Relaxed structures from a DFT study of interstitial K at the Frank partial of interstitial type in Si (Fd-3m)

They can include metastable forms and reference structures, such as a clean host or a free molecule. Learned potentials proposed many of the starting structures, and made any amorphous part.

The defect in the dipole's cell (KSi624, charge +1, net moment 1 μB), relaxed in r2SCAN with forces of up to 0.28 eV/Å left:
625
Lattice="20.0514 -20.3168 -0.0005 20.2121 20.3168 -0.0013 0 0 15.3992" pbc="T T T"
Si 25.358 -12.389 0.015
Si 25.375 -10.046 0.044
Si 18.656 -9.754 0.013
Si 14.123 -9.163 0.001
Si 20.907 -9 0.028
Si 14.142 -6.773 0.035
Si 32.264 -3.9 0.04
Si 23.262 3.571 0.047
Si 23.303 5.951 0.021
Si 25.511 6.894 -0.001
Si 18.805 9.013 0.028
Si 21.048 9.776 0.002
Si 14.352 12.373 0.033
Si 16.63 12.942 0.001
Si 27.662 -9.524 0.082
Si 27.668 -7.141 0.089
Si 29.962 -6.661 0.145
Si 20.938 -6.647 0.057
Si 16.376 -5.902 0.054
Si 23.22 -5.949 0.071
Si 23.262 -3.566 0.099
Si 16.385 -3.525 0.098
Si 11.805 -2.816 0.111
Si 25.55 -2.829 0.106
Si 18.66 -2.741 0.097
Si 18.654 -0.368 0.141
Si 20.897 0.387 0.108
Si 20.999 2.759 0.072
Si 14.163 2.875 0.146
Si 16.446 3.593 0.111
Si 16.497 5.966 0.08
Si 9.776 6.555 0.118
Si 18.773 6.664 0.052
Si 12.047 7.12 0.102
Si 12.048 9.501 0.089
Si 14.334 10.031 0.054
Si 9.755 4.156 0.166
Si 29.968 -4.307 0.27
Si 14.173 0.459 0.257
Si 11.913 -0.302 0.416
Si 8.303 -1.337 1.473
Si 6.017 -1.132 1.606
Si 5.954 1.13 1.671
Si 31.437 1.361 1.707
Si 19.723 -19.142 1.801
Si 6.39 -4.759 1.843
Si 8.509 -3.633 1.837
Si 35.895 -1.972 1.814
Si 33.794 -1.143 1.781
Si 33.711 1.125 1.771
Si 3.846 1.964 1.762
Si 37.778 1.973 1.809
Si 31.177 3.673 1.833
Si 22.135 16.018 1.843
Si 22.092 18.358 1.752
Si 19.943 19.163 1.784
Si 24.112 -16.051 1.879
Si 17.545 -16 1.865
Si 19.743 -15.204 1.873
Si 13.083 -13.204 1.874
Si 26.44 -13.247 1.94
Si 19.746 -12.873 1.905
Si 15.265 -12.231 1.895
Si 21.982 -12.144 1.92
Si 15.279 -9.873 1.924
Si 10.815 -9.565 1.888
Si 17.508 -9.018 1.941
Si 10.865 -7.189 1.884
Si 33.356 -4.772 1.944
Si 35.649 -4.272 1.908
Si 24.334 0.384 1.941
Si 24.446 2.781 1.945
Si 26.675 3.708 1.872
Si 6.359 4.744 1.9
Si 33.301 4.785 1.851
Si 26.694 6.128 1.882
Si 28.836 7.239 1.874
Si 22.193 9.045 1.93
Si 28.892 9.611 1.881
Si 24.414 9.92 1.918
Si 17.718 12.142 1.925
Si 24.43 12.271 1.889
Si 19.948 12.884 1.897
Si 26.618 13.233 1.864
Si 19.944 15.214 1.87
Si 28.745 -10.445 2.014
Si 22.008 -9.81 1.952
Si 24.284 -9.189 1.971
Si 24.308 -6.828 1.994
Si 17.529 -6.657 1.974
Si 26.587 -6.222 2.013
Si 12.987 -6.032 1.964
Si 19.791 -5.88 1.986
Si 26.619 -3.822 2.04
Si 12.973 -3.598 2.025
Si 19.822 -3.518 2.017
Si 22.106 -2.781 2.02
Si 15.233 -2.743 2.032
Si 22.079 -0.407 1.986
Si 17.588 2.792 2.038
Si 19.872 3.531 2.007
Si 19.912 5.894 1.979
Si 13.113 6.179 2.024
Si 22.168 6.685 1.955
Si 15.391 6.809 2.002
Si 8.697 7.49 2.029
Si 15.42 9.17 1.978
Si 17.692 9.808 1.95
Si 10.977 10.39 2.031
Si 13.279 13.219 1.965
Si 31.031 -7.56 2.063
Si 17.559 0.417 2.093
Si 10.787 3.148 2.125
Si 13.069 3.779 2.06
Si 15.299 -0.35 2.158
Si 28.93 -3.39 2.267
Si 28.932 -1.027 2.276
Si 10.874 0.713 2.416
Si 27.26 0.692 2.643
Si 8.825 -0.068 3.337
Si 30.821 -0.071 3.454
Si 5.037 -1.919 3.553
Si 7.153 1.596 3.588
Si 20.75 -18.338 3.719
Si 32.567 -1.651 3.675
Si 2.882 -1.15 3.667
Si 36.875 -1.154 3.734
Si 2.839 1.163 3.686
Si 36.788 1.161 3.748
Si 34.622 1.917 3.723
Si 27.883 2.905 3.724
Si 18.957 18.347 3.724
Si 20.822 -15.996 3.793
Si 23.042 -15.257 3.808
Si 16.447 -15.236 3.793
Si 16.423 -12.913 3.821
Si 23.074 -12.942 3.842
Si 18.637 -12.101 3.833
Si 11.966 -10.224 3.814
Si 9.716 -6.538 3.799
Si 5.185 -4.208 3.757
Si 9.734 -4.148 3.785
Si 25.482 -0.46 3.821
Si 7.436 3.883 3.821
Si 29.962 4.195 3.762
Si 34.486 4.219 3.785
Si 30.001 6.578 3.791
Si 25.567 6.799 3.845
Si 32.127 7.731 3.797
Si 25.583 9.193 3.834
Si 27.745 10.258 3.808
Si 21.055 12.118 3.825
Si 27.792 12.622 3.792
Si 23.261 12.942 3.804
Si 16.662 15.25 3.83
Si 23.227 15.259 3.773
Si 18.874 16.006 3.795
Si 25.358 -12.391 3.866
Si 25.375 -10.047 3.896
Si 18.651 -9.759 3.865
Si 27.666 -9.528 3.938
Si 14.125 -9.162 3.851
Si 20.9 -9.008 3.88
Si 27.669 -7.143 3.948
Si 14.146 -6.771 3.885
Si 20.933 -6.656 3.909
Si 23.215 -5.969 3.922
Si 16.381 -5.899 3.904
Si 32.284 -3.941 3.879
Si 23.264 -3.59 3.946
Si 16.393 -3.521 3.948
Si 18.672 -2.738 3.946
Si 21.042 2.751 3.922
Si 23.319 3.542 3.889
Si 23.332 5.923 3.87
Si 16.494 5.969 3.929
Si 18.77 6.666 3.9
Si 12.051 7.094 3.949
Si 18.801 9.016 3.876
Si 12.059 9.459 3.937
Si 21.044 9.779 3.851
Si 14.336 10.025 3.905
Si 14.36 12.366 3.886
Si 16.635 12.937 3.852
Si 29.962 -6.657 4.019
Si 25.557 -2.884 3.959
Si 11.804 -2.817 3.961
Si 18.73 -0.367 3.995
Si 21.015 0.378 3.955
Si 14.16 2.881 3.995
Si 16.445 3.595 3.959
Si 9.752 4.154 4.017
Si 9.774 6.55 3.969
Si 14.168 0.463 4.106
Si 29.987 -4.284 4.169
Si 11.909 -0.302 4.265
Si 8.301 -1.339 5.322
Si 6.015 -1.131 5.454
K 28.13 0.069 5.487
Si 5.95 1.131 5.52
Si 31.234 1.192 5.516
Si 19.747 -19.144 5.65
Si 33.764 -1.168 5.595
Si 33.562 1.092 5.597
Si 3.84 1.963 5.609
Si 22.097 18.36 5.607
Si 19.95 19.163 5.644
Si 24.11 -16.054 5.729
Si 17.55 -15.997 5.713
Si 19.747 -15.2 5.722
Si 13.06 -13.234 5.725
Si 15.249 -12.247 5.746
Si 10.815 -9.576 5.737
Si 10.864 -7.195 5.734
Si 6.388 -4.76 5.689
Si 8.507 -3.634 5.685
Si 35.879 -1.974 5.652
Si 37.812 1.976 5.657
Si 31.127 3.564 5.691
Si 6.357 4.74 5.75
Si 33.257 4.742 5.705
Si 28.847 7.211 5.725
Si 28.892 9.593 5.732
Si 24.418 9.911 5.744
Si 24.431 12.265 5.724
Si 19.946 12.885 5.749
Si 26.616 13.232 5.708
Si 19.945 15.215 5.722
Si 22.134 16.021 5.693
Si 26.437 -13.251 5.79
Si 19.751 -12.869 5.754
Si 21.988 -12.138 5.77
Si 15.273 -9.884 5.775
Si 22.016 -9.801 5.802
Si 24.295 -9.176 5.823
Si 17.504 -9.022 5.792
Si 24.327 -6.809 5.849
Si 17.53 -6.658 5.826
Si 12.986 -6.035 5.813
Si 19.795 -5.879 5.838
Si 33.357 -4.78 5.807
Si 35.648 -4.276 5.757
Si 24.493 2.762 5.811
Si 19.879 3.528 5.841
Si 26.77 3.571 5.774
Si 19.915 5.892 5.819
Si 26.734 6.032 5.767
Si 22.174 6.679 5.788
Si 22.195 9.04 5.77
Si 15.419 9.17 5.831
Si 17.691 9.808 5.801
Si 17.718 12.141 5.779
Si 13.283 13.211 5.816
Si 28.745 -10.454 5.869
Si 31.05 -7.624 5.886
Si 26.616 -6.193 5.875
Si 26.661 -3.774 5.921
Si 12.974 -3.599 5.874
Si 19.829 -3.513 5.866
Si 22.123 -2.784 5.87
Si 15.235 -2.743 5.879
Si 22.19 -0.407 5.877
Si 17.569 0.416 5.92
Si 24.492 0.364 5.859
Si 17.593 2.791 5.878
Si 13.068 3.782 5.914
Si 13.111 6.182 5.884
Si 15.389 6.81 5.853
Si 8.693 7.484 5.88
Si 10.985 10.348 5.865
Si 15.304 -0.35 5.995
Si 10.785 3.149 5.974
Si 28.986 -3.317 6.17
Si 10.87 0.714 6.264
Si 8.822 -0.067 7.185
Si 5.042 -1.92 7.403
Si 7.15 1.598 7.438
Si 2.89 -1.149 7.519
Si 30.965 -0.039 7.543
Si 2.845 1.164 7.541
Si 34.598 1.91 7.51
Si 20.757 -18.337 7.573
Si 20.824 -15.995 7.642
Si 16.445 -15.239 7.638
Si 9.714 -6.538 7.646
Si 5.185 -4.209 7.605
Si 9.733 -4.148 7.632
Si 32.656 -1.664 7.558
Si 36.845 -1.153 7.583
Si 36.771 1.162 7.557
Si 34.482 4.213 7.622
Si 29.989 6.553 7.65
Si 27.742 10.261 7.65
Si 27.79 12.625 7.636
Si 23.262 12.939 7.643
Si 23.227 15.257 7.619
Si 18.871 16.009 7.645
Si 18.935 18.352 7.572
Si 23.042 -15.256 7.657
Si 16.423 -12.914 7.668
Si 23.075 -12.943 7.693
Si 25.357 -12.392 7.716
Si 18.638 -12.1 7.681
Si 11.961 -10.235 7.666
Si 25.375 -10.048 7.747
Si 18.654 -9.758 7.714
Si 14.121 -9.169 7.702
Si 20.905 -9.004 7.73
Si 14.144 -6.776 7.734
Si 32.264 -3.947 7.732
Si 23.307 3.547 7.725
Si 7.436 3.885 7.671
Si 29.963 4.153 7.651
Si 23.324 5.927 7.708
Si 18.771 6.665 7.743
Si 25.555 6.815 7.668
Si 32.121 7.714 7.655
Si 18.802 9.014 7.724
Si 25.577 9.205 7.662
Si 21.045 9.776 7.693
Si 21.056 12.116 7.671
Si 14.356 12.368 7.743
Si 16.631 12.938 7.705
Si 16.661 15.252 7.682
Si 27.661 -9.529 7.787
Si 27.68 -7.148 7.801
Si 29.994 -6.752 7.83
Si 20.938 -6.652 7.761
Si 23.221 -5.959 7.776
Si 16.379 -5.902 7.753
Si 23.255 -3.581 7.803
Si 16.392 -3.522 7.796
Si 25.543 -2.874 7.84
Si 11.803 -2.817 7.808
Si 18.671 -2.74 7.794
Si 29.152 -1.479 7.844
Si 18.713 -0.368 7.825
Si 20.991 0.38 7.783
Si 21.033 2.754 7.761
Si 27.9 2.83 7.808
Si 14.162 2.878 7.842
Si 16.446 3.594 7.802
Si 16.495 5.968 7.775
Si 9.775 6.552 7.821
Si 12.048 7.109 7.811
Si 12.052 9.483 7.808
Si 14.335 10.026 7.759
Si 25.54 -0.45 7.909
Si 14.168 0.461 7.946
Si 9.753 4.155 7.867
Si 29.981 -4.43 7.997
Si 11.909 -0.302 8.109
Si 27.751 0.329 8.544
Si 8.303 -1.337 9.172
Si 6.018 -1.132 9.305
Si 5.953 1.13 9.372
Si 31.432 1.328 9.425
Si 19.728 -19.142 9.49
Si 6.388 -4.759 9.537
Si 8.508 -3.633 9.534
Si 35.888 -1.973 9.528
Si 33.786 -1.142 9.499
Si 33.711 1.124 9.468
Si 3.845 1.966 9.462
Si 37.784 1.976 9.489
Si 22.134 16.018 9.541
Si 22.094 18.358 9.451
Si 19.947 19.163 9.487
Si 24.113 -16.05 9.579
Si 17.551 -15.996 9.558
Si 19.748 -15.198 9.57
Si 13.08 -13.213 9.581
Si 26.441 -13.245 9.642
Si 19.755 -12.865 9.603
Si 15.263 -12.235 9.597
Si 21.992 -12.131 9.62
Si 15.279 -9.876 9.625
Si 10.813 -9.571 9.585
Si 17.508 -9.018 9.642
Si 10.863 -7.192 9.581
Si 35.648 -4.274 9.61
Si 31.176 3.646 9.568
Si 26.661 3.702 9.637
Si 6.36 4.745 9.601
Si 33.299 4.773 9.565
Si 26.687 6.118 9.609
Si 22.166 6.683 9.631
Si 28.834 7.228 9.572
Si 22.192 9.044 9.615
Si 28.888 9.606 9.576
Si 24.411 9.922 9.579
Si 17.719 12.142 9.629
Si 24.428 12.272 9.566
Si 19.948 12.883 9.596
Si 26.616 13.234 9.554
Si 19.944 15.214 9.57
Si 28.748 -10.442 9.718
Si 22.024 -9.793 9.653
Si 24.304 -9.159 9.672
Si 24.346 -6.788 9.698
Si 17.529 -6.657 9.675
Si 26.636 -6.158 9.721
Si 12.985 -6.035 9.661
Si 19.793 -5.878 9.688
Si 33.355 -4.769 9.652
Si 12.972 -3.599 9.721
Si 19.822 -3.516 9.719
Si 22.109 -2.778 9.729
Si 15.232 -2.744 9.726
Si 22.072 -0.401 9.731
Si 24.307 0.396 9.73
Si 17.586 2.792 9.723
Si 24.426 2.79 9.669
Si 19.87 3.531 9.685
Si 19.909 5.894 9.665
Si 13.113 6.18 9.734
Si 15.391 6.809 9.702
Si 8.698 7.492 9.73
Si 15.419 9.171 9.683
Si 17.692 9.807 9.65
Si 10.978 10.392 9.748
Si 13.277 13.221 9.673
Si 31.032 -7.558 9.786
Si 26.668 -3.734 9.758
Si 28.938 -3.005 9.798
Si 15.295 -0.35 9.838
Si 17.555 0.416 9.757
Si 10.786 3.149 9.824
Si 13.07 3.779 9.762
Si 10.871 0.714 10.112
Si 28.635 -0.614 10.708
Si 8.823 -0.067 11.036
Si 5.039 -1.92 11.252
Si 30.821 0.06 11.277
Si 7.15 1.597 11.29
Si 20.749 -18.335 11.414
Si 32.529 -1.6 11.387
Si 2.885 -1.151 11.367
Si 36.88 -1.151 11.437
Si 2.837 1.163 11.385
Si 36.818 1.164 11.432
Si 34.664 1.928 11.401
Si 18.96 18.346 11.424
Si 20.827 -15.991 11.491
Si 23.046 -15.25 11.506
Si 16.466 -15.228 11.491
Si 16.434 -12.905 11.519
Si 23.082 -12.935 11.542
Si 18.647 -12.093 11.531
Si 11.959 -10.225 11.515
Si 9.714 -6.535 11.495
Si 5.186 -4.209 11.454
Si 9.732 -4.146 11.481
Si 7.437 3.884 11.521
Si 29.941 4.204 11.494
Si 34.511 4.227 11.481
Si 29.981 6.588 11.5
Si 25.518 6.873 11.517
Si 32.121 7.728 11.502
Si 25.559 9.245 11.509
Si 21.046 9.777 11.543
Si 27.74 10.27 11.498
Si 21.057 12.116 11.521
Si 27.789 12.631 11.484
Si 23.264 12.937 11.493
Si 16.66 15.254 11.535
Si 23.228 15.255 11.468
Si 18.874 16.004 11.497
Si 25.364 -12.376 11.565
Si 25.388 -10.028 11.596
Si 18.659 -9.751 11.564
Si 27.678 -9.501 11.635
Si 14.121 -9.165 11.551
Si 20.91 -8.996 11.579
Si 27.684 -7.108 11.646
Si 14.141 -6.774 11.584
Si 20.945 -6.643 11.609
Si 16.375 -5.903 11.602
Si 23.229 -5.942 11.623
Si 32.273 -3.898 11.574
Si 16.384 -3.525 11.645
Si 18.658 -2.741 11.644
Si 20.914 0.388 11.64
Si 21.001 2.76 11.616
Si 27.768 3.053 11.608
Si 23.267 3.568 11.589
Si 23.303 5.947 11.563
Si 16.495 5.967 11.625
Si 18.771 6.665 11.594
Si 18.803 9.014 11.573
Si 14.335 10.031 11.61
Si 14.356 12.375 11.594
Si 16.634 12.939 11.557
Si 29.945 -6.513 11.682
Si 23.278 -3.561 11.655
Si 11.803 -2.817 11.657
Si 25.567 -2.803 11.678
Si 18.664 -0.368 11.678
Si 25.369 -0.367 11.696
Si 14.16 2.878 11.692
Si 16.444 3.593 11.652
Si 9.754 4.155 11.717
Si 9.776 6.553 11.67
Si 12.051 7.104 11.66
Si 12.054 9.477 11.655
Si 29.945 -4.064 11.768
Si 14.168 0.461 11.796
Si 11.909 -0.302 11.958
Si 27.422 0.717 12.215
Si 8.301 -1.337 13.022
Si 6.015 -1.132 13.154
Si 5.946 1.13 13.222
Si 31.343 1.331 13.213
Si 19.753 -19.144 13.348
Si 35.861 -1.961 13.347
Si 33.751 -1.132 13.299
Si 33.641 1.134 13.292
Si 3.835 1.964 13.31
Si 22.102 18.354 13.306
Si 19.958 19.162 13.341
Si 24.112 -16.052 13.428
Si 17.562 -15.993 13.412
Si 19.756 -15.195 13.421
Si 13.08 -13.207 13.425
Si 15.264 -12.233 13.444
Si 10.814 -9.562 13.437
Si 10.863 -7.186 13.432
Si 6.389 -4.758 13.388
Si 8.508 -3.633 13.385
Si 37.819 1.98 13.355
Si 31.174 3.657 13.393
Si 6.359 4.745 13.449
Si 33.3 4.781 13.403
Si 28.829 7.258 13.426
Si 28.886 9.627 13.429
Si 24.408 9.931 13.443
Si 24.427 12.278 13.423
Si 19.951 12.881 13.448
Si 26.618 13.234 13.407
Si 19.948 15.211 13.422
Si 22.139 16.013 13.394
Si 26.442 -13.245 13.488
Si 19.759 -12.863 13.453
Si 21.994 -12.129 13.469
Si 15.278 -9.875 13.473
Si 22.025 -9.791 13.501
Si 24.303 -9.158 13.521
Si 17.507 -9.018 13.49
Si 24.339 -6.788 13.546
Si 17.527 -6.658 13.523
Si 12.985 -6.032 13.512
Si 19.789 -5.88 13.534
Si 33.342 -4.75 13.504
Si 35.638 -4.263 13.456
Si 24.401 2.806 13.519
Si 19.857 3.535 13.545
Si 26.605 3.853 13.479
Si 19.905 5.897 13.521
Si 26.648 6.222 13.462
Si 22.159 6.692 13.492
Si 22.189 9.05 13.471
Si 15.422 9.169 13.531
Si 17.695 9.805 13.502
Si 17.721 12.14 13.479
Si 13.271 13.238 13.515
Si 28.747 -10.44 13.563
Si 31.017 -7.517 13.574
Si 26.625 -6.153 13.566
Si 26.673 -3.725 13.611
Si 12.97 -3.598 13.573
Si 19.813 -3.519 13.566
Si 22.096 -2.777 13.571
Si 15.229 -2.745 13.578
Si 21.988 -0.403 13.577
Si 17.537 0.418 13.621
Si 24.189 0.392 13.565
Si 17.578 2.792 13.579
Si 13.072 3.779 13.614
Si 13.114 6.18 13.585
Si 15.393 6.808 13.553
Si 8.698 7.494 13.578
Si 10.971 10.42 13.564
Si 15.285 -0.351 13.694
Si 10.789 3.148 13.674
Si 28.962 -3.116 13.887
Si 10.876 0.712 13.965
Si 27.494 0.674 14.649
Si 8.825 -0.067 14.885
Si 5.042 -1.922 15.104
Si 7.151 1.598 15.136
Si 2.89 -1.15 15.219
Si 29.013 -0.988 15.224
Si 31.006 0.115 15.161
Si 2.84 1.163 15.243
Si 34.633 1.923 15.226
Si 20.751 -18.338 15.278
Si 20.824 -15.995 15.344
Si 16.46 -15.231 15.338
Si 7.578 -7.682 15.341
Si 9.715 -6.533 15.348
Si 5.188 -4.211 15.307
Si 9.733 -4.145 15.333
Si 32.617 -1.608 15.254
Si 36.851 -1.151 15.272
Si 36.794 1.165 15.265
Si 27.815 3.013 15.308
Si 29.956 4.209 15.313
Si 34.503 4.224 15.324
Si 29.986 6.591 15.342
Si 32.125 7.731 15.348
Si 23.23 15.252 15.324
Si 18.871 16.008 15.343
Si 18.939 18.35 15.264
Si 23.043 -15.256 15.357
Si 16.431 -12.907 15.367
Si 23.076 -12.942 15.392
Si 18.644 -12.095 15.38
Si 11.961 -10.223 15.364
Si 25.458 -0.382 15.392
Si 7.438 3.886 15.37
Si 25.556 9.258 15.38
Si 27.74 10.275 15.358
Si 21.059 12.115 15.375
Si 23.267 12.933 15.354
Si 16.658 15.256 15.377
